Relaxed structures from a DFT study of B on Si's site next to Te on Si's site in Si (Fd-3m)

They can include metastable forms and reference structures, such as a clean host or a free molecule. Learned potentials proposed many of the starting structures, and made any amorphous part.

A periodic cell (BSi254Te, charge +1), relaxed in HSE06:
256
Lattice="-10.8781 10.8781 10.8781 10.8781 -10.8781 10.8781 10.8781 10.8781 -10.8781" pbc="T T T"
Si 10.867 8.159 -8.159
Si 9.516 6.794 -6.794
Si 6.794 9.519 -6.793
Si 12.216 9.485 -6.755
Si 9.512 12.236 -6.794
Si 5.441 5.44 -5.44
Si 10.888 5.441 -5.441
Si 8.157 8.16 -5.438
Si 5.438 10.884 -5.431
Si 10.866 10.885 -5.422
Si 9.524 4.081 -4.081
Si 14.962 4.099 -4.099
Si 6.799 6.798 -4.078
Si 12.267 6.801 -4.105
Si 4.078 9.518 -4.079
Si 9.513 9.515 -4.07
Si 6.797 12.247 -4.067
Si 5.451 2.727 -2.727
Si 10.884 2.722 -2.722
Si 16.316 2.731 -2.731
Si 2.721 5.443 -2.72
Si 8.165 5.441 -2.723
Si 13.603 5.441 -2.725
Si 5.44 8.161 -2.72
Si 10.898 8.157 -2.734
Si 8.156 10.882 -2.713
Si 5.44 13.612 -2.699
Si 4.052 1.38 -1.38
Si 9.529 1.36 -1.36
Si 14.958 1.367 -1.367
Si 20.389 1.364 -1.364
Si 6.803 4.085 -1.358
Si 12.243 4.082 -1.363
Si 4.079 6.802 -1.36
Si 9.53 6.8 -1.369
Si 6.798 9.518 -1.357
Si 4.079 12.236 -1.359
Si 1.359 14.946 -1.36
Si 4.113 17.634 -1.381
Si 5.566 0.108 -0.108
Si 2.612 18.909 -0.107
Si 10.882 -0.002 0.002
Si 16.314 0.004 -0.004
Si 21.735 -0.003 0.003
Si 2.722 2.74 0.003
Si 8.176 2.731 -0.007
Si 13.598 2.72 -0.002
Si 19.032 2.72 0.002
Si -0.001 5.443 0.002
Si 5.443 5.446 -0.002
Si 10.884 5.441 -0.004
Si 2.715 8.161 -0.004
Si 8.166 8.159 -0.006
Si 5.439 10.878 0.002
Si 2.721 13.593 0.002
Si 1.339 1.38 1.333
Si 9.521 -1.36 1.36
Si 14.957 -1.358 1.358
Si 20.382 -1.364 1.363
Si 6.842 1.381 1.393
Si 12.239 1.359 1.36
Si 17.673 1.36 1.36
Si 4.082 4.093 1.363
Si 9.528 4.084 1.363
Si 14.957 4.078 1.359
Si 1.359 6.802 1.36
Si 6.804 6.803 1.359
Si 12.24 6.799 1.36
Si -1.36 9.519 1.359
Si 4.077 9.519 1.358
Si 9.519 9.519 1.359
Si 1.36 12.236 1.36
Si 6.797 12.239 1.362
Si -1.365 14.948 1.363
Si 4.079 14.955 1.36
Si 1.339 17.634 1.393
Te 4.194 -1.474 1.475
Si 10.875 -2.724 2.724
Si 16.316 -2.719 2.719
Si 8.125 -0.066 2.739
Si 13.597 -0.002 2.72
Si 19.029 0.002 2.724
Si -0.008 2.727 2.732
Si 5.438 2.73 2.719
Si 10.863 2.699 2.721
Si 16.315 2.72 2.721
Si -2.721 5.44 2.722
Si 2.717 5.446 2.724
Si 8.159 5.44 2.719
Si 13.591 5.431 2.719
Si -0.001 8.161 2.721
Si 5.438 8.16 2.719
Si 10.877 8.157 2.717
Si -2.712 10.884 2.719
Si 2.721 10.879 2.72
Si 8.158 10.878 2.719
Si 0.02 13.612 2.721
Si 5.443 13.6 2.724
Si -2.721 16.316 2.719
Si 2.785 16.351 2.739
B 5.567 -2.847 2.847
Si 2.611 0.108 2.848
Si 4.231 -3.974 3.974
Si 6.693 -1.512 3.974
Si 9.518 -4.086 4.086
Si 14.956 -4.079 4.079
Si 12.236 -1.362 4.078
Si 9.493 1.33 4.077
Si 4.112 1.381 4.123
Si 14.957 1.357 4.079
Si -4.08 4.078 4.079
Si 1.361 4.085 4.084
Si 6.804 4.081 4.084
Si 12.229 4.066 4.078
Si -1.359 6.798 4.079
Si 4.078 6.803 4.085
Si 9.519 6.799 4.08
Si 14.956 6.793 4.075
Si -4.074 9.519 4.075
Si 1.362 9.518 4.079
Si 6.798 9.519 4.079
Si -1.348 12.247 4.078
Si 4.081 12.239 4.078
Si -4.08 14.956 4.08
Si 1.388 14.983 4.077
Si 5.446 -5.414 5.414
Si 10.881 -5.442 5.441
Si 2.785 -2.739 5.406
Si 8.133 -2.727 5.414
Si 13.598 -2.719 5.439
Si 5.458 -0.066 5.406
Si 10.873 -0.006 5.437
Si -2.723 2.723 5.446
Si 8.156 2.709 5.437
Si 13.594 2.713 5.437
Si -0.004 5.442 5.446
Si 5.438 5.44 5.44
Si 10.874 5.432 5.436
Si 16.316 5.438 5.438
Si -2.719 8.16 5.438
Si 2.713 8.159 5.447
Si 8.157 8.156 5.438
Si 13.596 8.154 5.432
Si 0.006 10.882 5.437
Si 5.438 10.878 5.439
Si 10.877 10.876 5.435
Si -2.713 13.601 5.437
Si 2.725 13.603 5.437
Si 2.712 2.731 5.457
Si 9.518 -6.799 6.799
Si 14.954 -6.796 6.796
Si 6.805 -4.086 6.799
Si 12.237 -4.078 6.798
Si 4.079 -1.36 6.801
Si 9.498 -1.365 6.779
Si 6.796 1.33 6.773
Si 1.359 1.36 6.81
Si 12.234 1.354 6.796
Si -1.362 4.081 6.805
Si 4.082 4.085 6.809
Si 9.516 4.073 6.797
Si 14.96 4.07 6.794
Si -4.075 6.794 6.797
Si 1.35 6.8 6.811
Si 6.799 6.799 6.8
Si 12.239 6.794 6.793
Si -1.351 9.515 6.794
Si 4.079 9.519 6.799
Si 9.515 9.521 6.796
Si -4.075 12.236 6.793
Si 1.364 12.241 6.796
Si 6.797 12.239 6.798
Si 10.866 -2.719 8.147
Si 5.44 2.699 8.144
Si 13.59 5.422 8.147
Si -5.44 8.159 8.148
Si -2.703 10.885 8.147
Si 10.877 -8.158 8.158
Si 8.161 -5.442 8.162
Si 5.443 -2.724 8.156
Si 2.721 -0.002 8.163
Si 8.156 -0.006 8.154
Si 13.596 -0.001 8.158
Si -0.003 2.722 8.165
Si 10.875 2.713 8.156
Si -2.722 5.441 8.169
Si 2.716 5.441 8.165
Si 8.156 5.432 8.155
Si 10.87 8.146 8.151
Si -0.015 8.157 8.179
Si 5.436 8.157 8.158
Si 2.72 10.88 8.158
Si 8.154 10.876 8.158
Si 6.797 -6.798 9.517
Si 12.233 -6.792 9.514
Si 4.081 -4.079 9.517
Si 9.517 -4.078 9.518
Si 1.36 -1.36 9.52
Si 6.797 -1.362 9.517
Si 12.23 -1.361 9.511
Si -1.363 1.363 9.524
Si 4.079 1.359 9.52
Si 9.515 1.354 9.515
Si -4.082 4.104 9.548
Si 1.356 4.082 9.524
Si 6.797 4.067 9.509
Si -1.386 6.801 9.547
Si 4.079 6.799 9.521
Si 9.512 6.794 9.52
Si -4.036 9.484 9.497
Si 1.361 9.518 9.519
Si 6.795 9.518 9.518
Si 5.438 -5.439 10.878
Si 2.721 -2.72 10.878
Si 8.158 -2.719 10.878
Si -0.001 0.001 10.879
Si 5.439 -0.002 10.878
Si 10.877 -0.001 10.877
Si -2.722 2.724 10.884
Si 2.718 2.72 10.879
Si 8.156 2.713 10.875
Si -0.006 5.441 10.884
Si 5.438 5.431 10.872
Si 10.866 5.422 10.871
Si -5.42 5.472 10.944
Si -2.753 8.139 10.944
Si 2.719 8.158 10.88
Si 8.151 8.154 10.876
Si 9.515 -6.796 12.235
Si 6.798 -4.079 12.237
Si 4.077 -1.358 12.237
Si 1.352 1.367 12.239
Si 6.798 1.357 12.238
Si -1.38 4.099 12.243
Si 4.078 4.078 12.238
Si 1.358 6.8 12.24
Si 6.794 6.793 12.237
Si -4.185 6.904 12.39
Si 5.438 -2.719 13.596
Si 2.715 0.004 13.595
Si -0.012 2.731 13.597
Si 5.44 2.72 13.596
Si 2.719 5.439 13.597
Si -2.745 5.464 13.605
Si 1.359 -1.36 14.954
Si -1.361 1.361 14.956
Si 4.079 1.36 14.954
Si -4.074 4.079 14.964
Si 1.358 4.08 14.956
Si 5.443 0.001 16.31
Si -2.718 2.716 16.32
Si 2.721 2.72 16.313
Si 4.082 -1.364 17.663
Si 1.355 1.364 17.67
Si 2.722 -0.003 19.016
Si 1.339 -1.333 20.377

A periodic cell (BSi254Te, charge +1), relaxed in DD-r2SCAN (8.5% exact exchange):
256
Lattice="-10.8755 10.8755 10.8755 10.8755 -10.8755 10.8755 10.8755 10.8755 -10.8755" pbc="T T T"
Si 10.864 8.157 -8.157
Si 9.514 6.792 -6.792
Si 6.793 9.517 -6.791
Si 12.213 9.484 -6.754
Si 9.51 12.233 -6.792
Si 5.44 5.439 -5.439
Si 10.886 5.439 -5.439
Si 8.155 8.157 -5.436
Si 5.437 10.881 -5.43
Si 10.863 10.882 -5.42
Si 5.436 16.312 -5.438
Si 9.522 4.08 -4.08
Si 14.958 4.097 -4.096
Si 6.797 6.797 -4.077
Si 12.263 6.799 -4.103
Si 4.077 9.516 -4.077
Si 9.51 9.512 -4.068
Si 6.795 12.243 -4.066
Si 4.081 14.944 -4.083
Si 5.45 2.727 -2.727
Si 10.882 2.721 -2.721
Si 16.313 2.73 -2.729
Si 2.72 5.442 -2.719
Si 8.163 5.44 -2.722
Si 13.6 5.439 -2.723
Si 5.439 8.159 -2.719
Si 10.895 8.155 -2.733
Si 8.154 10.879 -2.712
Si 5.439 13.609 -2.699
Si 4.052 1.38 -1.38
Si 9.527 1.359 -1.359
Si 14.954 1.366 -1.366
Si 20.385 1.364 -1.364
Si 6.801 4.084 -1.358
Si 12.24 4.081 -1.362
Si 4.078 6.801 -1.359
Si 9.528 6.799 -1.368
Si 6.797 9.516 -1.356
Si 4.078 12.233 -1.358
Si 1.359 14.942 -1.359
Si 4.11 17.63 -1.38
Si 5.565 0.11 -0.11
Si 2.608 18.904 -0.11
Si 10.879 -0.002 0.003
Si 16.31 0.004 -0.003
Si 21.73 -0.003 0.003
Si 2.721 2.739 0.003
Si 8.174 2.731 -0.006
Si 13.595 2.719 -0.001
Si 19.028 2.719 0.002
Si -0.001 5.442 0.002
Si 5.442 5.445 -0.001
Si 10.882 5.44 -0.003
Si 2.715 8.159 -0.003
Si 8.164 8.157 -0.005
Si 5.438 10.876 0.002
Si 2.721 13.59 0.003
Si 1.338 1.38 1.334
Si 9.518 -1.36 1.36
Si 14.953 -1.358 1.358
Si 20.377 -1.363 1.363
Si 6.84 1.381 1.392
Si 12.236 1.358 1.36
Si 17.669 1.359 1.36
Si 4.082 4.092 1.363
Si 9.525 4.084 1.363
Si 14.953 4.077 1.359
Si 1.359 6.801 1.36
Si 6.802 6.801 1.359
Si 12.237 6.797 1.36
Si -1.359 9.516 1.359
Si 4.076 9.516 1.358
Si 9.516 9.517 1.36
Si 1.36 12.233 1.36
Si 6.796 12.236 1.362
Si -1.365 14.944 1.363
Si 4.078 14.951 1.36
Si 1.338 17.63 1.392
Te 4.191 -1.473 1.473
Si 10.873 -2.723 2.723
Si 16.312 -2.718 2.719
Si 8.123 -0.065 2.738
Si 13.594 -0.002 2.72
Si 19.024 0.001 2.724
Si -0.009 2.727 2.732
Si 5.437 2.729 2.719
Si 10.861 2.699 2.72
Si 16.311 2.719 2.721
Si -2.721 5.439 2.722
Si 2.717 5.445 2.724
Si 8.158 5.438 2.718
Si 13.588 5.43 2.719
Si 0 8.159 2.721
Si 5.437 8.158 2.719
Si 10.875 8.155 2.717
Si -2.712 10.881 2.719
Si 2.72 10.876 2.72
Si 8.156 10.875 2.719
Si 0.019 13.609 2.721
Si 5.442 13.597 2.723
Si -2.72 16.312 2.718
Si 2.783 16.346 2.738
Si 2.608 0.11 2.847
B 5.573 -2.855 2.855
Si 4.229 -3.977 3.977
Si 6.695 -1.51 3.977
Si 9.516 -4.085 4.085
Si 14.952 -4.078 4.078
Si 12.233 -1.362 4.078
Si 9.491 1.331 4.077
Si 4.11 1.381 4.122
Si 14.953 1.357 4.079
Si -4.079 4.077 4.079
Si 1.36 4.084 4.083
Si 6.802 4.08 4.084
Si 12.226 4.066 4.077
Si -1.359 6.797 4.079
Si 4.077 6.801 4.084
Si 9.517 6.797 4.079
Si 14.953 6.792 4.075
Si -4.073 9.517 4.075
Si 1.362 9.516 4.078
Si 6.797 9.517 4.078
Si -1.348 12.243 4.077
Si 4.08 12.236 4.078
Si -4.079 14.952 4.079
Si 1.388 14.979 4.077
Si 5.445 -5.415 5.415
Si 10.879 -5.44 5.441
Si 2.783 -2.738 5.405
Si 8.134 -2.727 5.415
Si 13.594 -2.719 5.438
Si 5.456 -0.065 5.405
Si 10.87 -0.006 5.436
Si -2.722 2.722 5.445
Si 8.155 2.708 5.437
Si 13.591 2.712 5.436
Si -0.004 5.44 5.445
Si 5.436 5.438 5.439
Si 10.872 5.431 5.436
Si -2.718 8.157 5.437
Si 2.713 8.157 5.446
Si 8.155 8.154 5.437
Si 13.592 8.152 5.431
Si 0.006 10.879 5.436
Si 5.437 10.875 5.438
Si 10.875 10.874 5.434
Si -2.713 13.597 5.436
Si 2.725 13.599 5.436
Si 2.712 2.731 5.456
Si 9.516 -6.798 6.798
Si 14.95 -6.794 6.794
Si 6.803 -4.085 6.798
Si 12.234 -4.077 6.797
Si 4.078 -1.36 6.8
Si 9.497 -1.365 6.779
Si 6.795 1.331 6.773
Si 1.359 1.359 6.809
Si 12.231 1.354 6.795
Si -1.362 4.08 6.804
Si 4.081 4.084 6.807
Si 9.514 4.072 6.796
Si -4.074 6.792 6.796
Si 1.35 6.799 6.81
Si 6.797 6.797 6.799
Si 12.236 6.792 6.792
Si -1.35 9.512 6.792
Si 4.078 9.517 6.798
Si 9.512 9.519 6.794
Si -4.074 12.233 6.792
Si 1.364 12.238 6.795
Si 6.796 12.236 6.797
Si 10.864 -2.719 8.146
Si 5.439 2.699 8.143
Si 13.587 5.42 8.145
Si 10.867 8.144 8.148
Si -5.439 8.157 8.146
Si -2.702 10.882 8.145
Si 10.875 -8.157 8.157
Si 8.159 -5.44 8.161
Si 5.441 -2.723 8.155
Si 2.721 -0.002 8.161
Si 8.154 -0.006 8.152
Si 13.593 -0.001 8.156
Si -0.003 2.721 8.164
Si 10.872 2.712 8.154
Si -2.721 5.439 8.168
Si 2.715 5.44 8.164
Si 8.154 5.431 8.154
Si -0.015 8.155 8.177
Si 5.435 8.155 8.157
Si 2.719 10.877 8.156
Si 8.152 10.874 8.157
Si 6.796 -6.797 9.516
Si 12.23 -6.791 9.512
Si 4.08 -4.078 9.515
Si 9.515 -4.077 9.516
Si 1.36 -1.359 9.518
Si 6.796 -1.362 9.515
Si 12.227 -1.36 9.509
Si -1.362 1.363 9.522
Si 4.078 1.358 9.518
Si 9.513 1.354 9.513
Si -4.081 4.103 9.545
Si 1.356 4.081 9.522
Si 6.795 4.066 9.508
Si -1.385 6.799 9.545
Si 4.078 6.797 9.519
Si 9.51 6.792 9.518
Si -4.036 9.484 9.495
Si 1.36 9.516 9.517
Si 6.793 9.516 9.516
Si 5.437 -5.438 10.876
Si 2.72 -2.719 10.876
Si 8.156 -2.719 10.876
Si -0.001 0.001 10.877
Si 5.438 -0.002 10.876
Si 10.874 -0.001 10.874
Si -2.721 2.724 10.882
Si 2.717 2.719 10.877
Si 8.154 2.712 10.873
Si -0.005 5.439 10.882
Si 5.437 5.43 10.87
Si 10.863 5.42 10.869
Si -5.419 5.47 10.941
Si -2.752 8.137 10.941
Si 2.718 8.156 10.878
Si 8.149 8.152 10.874
Si 9.512 -6.794 12.232
Si 6.797 -4.078 12.234
Si 4.076 -1.358 12.235
Si 1.352 1.366 12.236
Si 6.797 1.357 12.235
Si -1.378 4.097 12.24
Si 4.077 4.077 12.235
Si 1.358 6.798 12.238
Si 6.793 6.792 12.235
Si -4.181 6.899 12.386
Si 5.437 -2.718 13.594
Si 2.715 0.004 13.592
Si -0.011 2.73 13.595
Si 5.439 2.719 13.593
Si 2.719 5.438 13.594
Si -2.742 5.46 13.603
Si 1.359 -1.36 14.951
Si -1.36 1.36 14.953
Si 4.078 1.359 14.951
Si -4.072 4.077 14.961
Si 1.358 4.079 14.953
Si 5.442 0.001 16.306
Si -2.717 2.715 16.316
Si 2.72 2.719 16.309
Si 4.081 -1.363 17.659
Si 1.354 1.364 17.666
Si 2.721 -0.003 19.012
Si 1.338 -1.334 20.371

A periodic cell (BSi254Te, charge +1), relaxed in r2SCAN:
256
Lattice="-10.8885 10.8885 10.8885 10.8885 -10.8885 10.8885 10.8885 10.8885 -10.8885" pbc="T T T"
Si 10.877 8.167 -8.167
Si 9.525 6.8 -6.8
Si 6.801 9.528 -6.799
Si 12.228 9.495 -6.762
Si 9.521 12.248 -6.8
Si 5.446 5.446 -5.445
Si 10.899 5.446 -5.446
Si 8.165 8.167 -5.443
Si 5.443 10.894 -5.436
Si 10.876 10.895 -5.426
Si 5.443 16.331 -5.445
Si 9.533 4.085 -4.085
Si 14.976 4.101 -4.101
Si 6.805 6.805 -4.082
Si 12.278 6.807 -4.108
Si 4.082 9.527 -4.082
Si 9.521 9.524 -4.073
Si 6.803 12.258 -4.07
Si 4.086 14.962 -4.088
Si 5.456 2.731 -2.731
Si 10.895 2.725 -2.724
Si 16.332 2.733 -2.733
Si 2.723 5.448 -2.722
Si 8.173 5.447 -2.725
Si 13.616 5.446 -2.727
Si 5.445 8.168 -2.722
Si 10.908 8.165 -2.736
Si 8.164 10.892 -2.715
Si 5.445 13.625 -2.702
Si 4.057 1.382 -1.382
Si 9.539 1.361 -1.361
Si 14.972 1.368 -1.368
Si 20.409 1.366 -1.365
Si 6.81 4.089 -1.359
Si 12.254 4.086 -1.364
Si 4.083 6.809 -1.361
Si 9.539 6.807 -1.369
Si 6.805 9.527 -1.358
Si 4.083 12.248 -1.36
Si 1.36 14.96 -1.361
Si 4.115 17.65 -1.382
Si 5.574 0.112 -0.111
Si 2.61 18.925 -0.111
Si 10.892 -0.002 0.003
Si 16.33 0.004 -0.003
Si 21.756 -0.003 0.003
Si 2.725 2.743 0.003
Si 8.184 2.734 -0.007
Si 13.611 2.723 -0.001
Si 19.05 2.722 0.002
Si -0.001 5.448 0.002
Si 10.895 5.446 -0.003
Si 5.448 5.451 -0.001
Si 2.718 8.169 -0.003
Si 8.174 8.167 -0.005
Si 5.444 10.889 0.002
Si 2.724 13.606 0.003
Si 1.339 1.382 1.336
Si 9.53 -1.362 1.362
Si 14.971 -1.359 1.36
Si 20.402 -1.365 1.365
Si 6.848 1.382 1.394
Si 12.251 1.36 1.361
Si 17.69 1.361 1.362
Si 4.086 4.097 1.365
Si 9.537 4.089 1.365
Si 14.971 4.082 1.361
Si 1.36 6.809 1.362
Si 6.81 6.809 1.361
Si 12.252 6.805 1.361
Si -1.361 9.527 1.361
Si 4.081 9.528 1.36
Si 9.528 9.528 1.361
Si 1.361 12.248 1.361
Si 6.804 12.251 1.364
Si -1.367 14.962 1.365
Si 4.083 14.969 1.362
Si 1.339 17.65 1.394
Te 4.197 -1.476 1.476
Si 10.886 -2.726 2.727
Si 16.331 -2.722 2.722
Si 8.133 -0.065 2.742
Si 13.61 -0.002 2.723
Si 19.047 0.001 2.727
Si -0.009 2.731 2.735
Si 5.443 2.733 2.722
Si 10.874 2.702 2.724
Si 16.33 2.722 2.724
Si -2.724 5.446 2.725
Si 8.167 5.445 2.722
Si 13.604 5.436 2.722
Si 2.72 5.451 2.727
Si 0 8.168 2.724
Si 5.443 8.167 2.722
Si 10.888 8.165 2.72
Si -2.715 10.894 2.722
Si 2.724 10.889 2.723
Si 8.166 10.888 2.722
Si 0.019 13.625 2.724
Si 5.448 13.613 2.727
Si -2.723 16.331 2.722
Si 2.787 16.366 2.742
B 5.583 -2.861 2.861
Si 2.61 0.112 2.852
Si 4.234 -3.982 3.982
Si 6.703 -1.513 3.982
Si 9.528 -4.09 4.09
Si 14.97 -4.083 4.083
Si 12.248 -1.363 4.083
Si 9.502 1.332 4.081
Si 4.115 1.382 4.127
Si 14.971 1.358 4.083
Si -4.083 4.082 4.084
Si 1.362 4.089 4.088
Si 6.81 4.085 4.089
Si 12.241 4.071 4.082
Si -1.36 6.805 4.084
Si 4.082 6.809 4.089
Si 9.528 6.805 4.084
Si 14.971 6.8 4.08
Si -4.078 9.528 4.08
Si 1.363 9.527 4.083
Si 6.805 9.528 4.083
Si -1.349 12.258 4.082
Si 4.085 12.251 4.083
Si -4.083 14.97 4.084
Si 1.389 14.997 4.081
Si 5.452 -5.422 5.422
Si 10.892 -5.447 5.447
Si 2.787 -2.741 5.412
Si 8.144 -2.731 5.422
Si 13.611 -2.722 5.445
Si 5.463 -0.065 5.412
Si 10.883 -0.006 5.443
Si 8.164 2.711 5.443
Si 13.607 2.715 5.443
Si 5.443 5.445 5.446
Si 10.885 5.437 5.442
Si -2.721 8.167 5.444
Si 8.164 8.164 5.443
Si 13.609 8.162 5.437
Si 0.006 10.892 5.443
Si 5.443 10.888 5.445
Si 10.888 10.887 5.44
Si -2.716 13.614 5.442
Si 2.728 13.615 5.443
Si -2.725 2.725 5.452
Si 2.715 2.734 5.463
Si -0.004 5.447 5.452
Si 2.716 8.167 5.452
Si 9.527 -6.806 6.806
Si 14.968 -6.802 6.802
Si 6.811 -4.09 6.807
Si 12.248 -4.082 6.805
Si 4.083 -1.362 6.808
Si 9.509 -1.366 6.787
Si 6.803 1.332 6.781
Si 1.36 1.361 6.817
Si 12.246 1.356 6.803
Si -1.363 4.085 6.812
Si 4.086 4.089 6.816
Si 9.525 4.077 6.804
Si -4.078 6.8 6.804
Si 1.352 6.807 6.818
Si 6.805 6.805 6.807
Si 12.25 6.8 6.8
Si -1.352 9.524 6.8
Si 4.083 9.528 6.807
Si 9.524 9.53 6.802
Si -4.079 12.248 6.8
Si 1.366 12.253 6.803
Si 6.804 12.25 6.805
Si 10.888 -8.166 8.166
Si 8.169 -5.447 8.171
Si 5.448 -2.726 8.164
Si 10.877 -2.722 8.156
Si 2.724 -0.002 8.171
Si 8.164 -0.006 8.162
Si 13.609 -0.001 8.166
Si -0.003 2.725 8.173
Si 5.445 2.702 8.152
Si 10.885 2.715 8.164
Si -2.724 5.446 8.178
Si 2.718 5.446 8.174
Si 8.163 5.437 8.163
Si 13.603 5.426 8.155
Si -5.445 8.167 8.156
Si -0.015 8.165 8.187
Si 5.442 8.165 8.167
Si 10.879 8.154 8.158
Si -2.705 10.895 8.155
Si 2.722 10.89 8.166
Si 8.162 10.887 8.167
Si 6.804 -6.805 9.527
Si 12.244 -6.799 9.523
Si 4.085 -4.083 9.527
Si 9.527 -4.082 9.527
Si 1.361 -1.361 9.529
Si 6.804 -1.363 9.527
Si 12.242 -1.362 9.521
Si -1.364 1.364 9.533
Si 4.083 1.36 9.529
Si 9.524 1.356 9.524
Si 1.357 4.086 9.533
Si 6.803 4.071 9.519
Si 4.083 6.805 9.53
Si 9.521 6.8 9.529
Si -4.04 9.495 9.506
Si 1.362 9.527 9.529
Si 6.801 9.527 9.528
Si -4.086 4.108 9.557
Si -1.387 6.807 9.557
Si 5.443 -5.444 10.889
Si 2.724 -2.723 10.889
Si 8.166 -2.722 10.889
Si -0.001 0.001 10.89
Si 5.444 -0.002 10.889
Si 10.887 -0.001 10.887
Si -2.724 2.727 10.895
Si 2.72 2.723 10.89
Si 8.164 2.715 10.885
Si -0.005 5.446 10.895
Si 5.443 5.436 10.883
Si 10.876 5.426 10.882
Si 2.721 8.166 10.891
Si 8.159 8.162 10.887
Si -5.426 5.477 10.954
Si -2.756 8.147 10.954
Si 9.524 -6.802 12.247
Si 6.805 -4.083 12.249
Si 4.081 -1.359 12.25
Si 6.805 1.358 12.25
Si 4.082 4.082 12.25
Si 6.801 6.8 12.249
Si 1.353 1.368 12.251
Si -1.38 4.101 12.255
Si 1.36 6.806 12.252
Si -4.185 6.907 12.402
Si 5.443 -2.722 13.61
Si 2.718 0.004 13.608
Si -0.011 2.733 13.611
Si 5.445 2.722 13.609
Si 2.722 5.444 13.611
Si -2.745 5.466 13.619
Si 1.36 -1.361 14.969
Si -1.362 1.362 14.971
Si 4.083 1.361 14.969
Si -4.077 4.082 14.979
Si 1.36 4.083 14.971
Si 5.448 0.001 16.326
Si -2.72 2.718 16.336
Si 2.723 2.722 16.329
Si 4.086 -1.365 17.68
Si 1.356 1.366 17.687
Si 2.725 -0.003 19.035
Si 1.339 -1.335 20.395
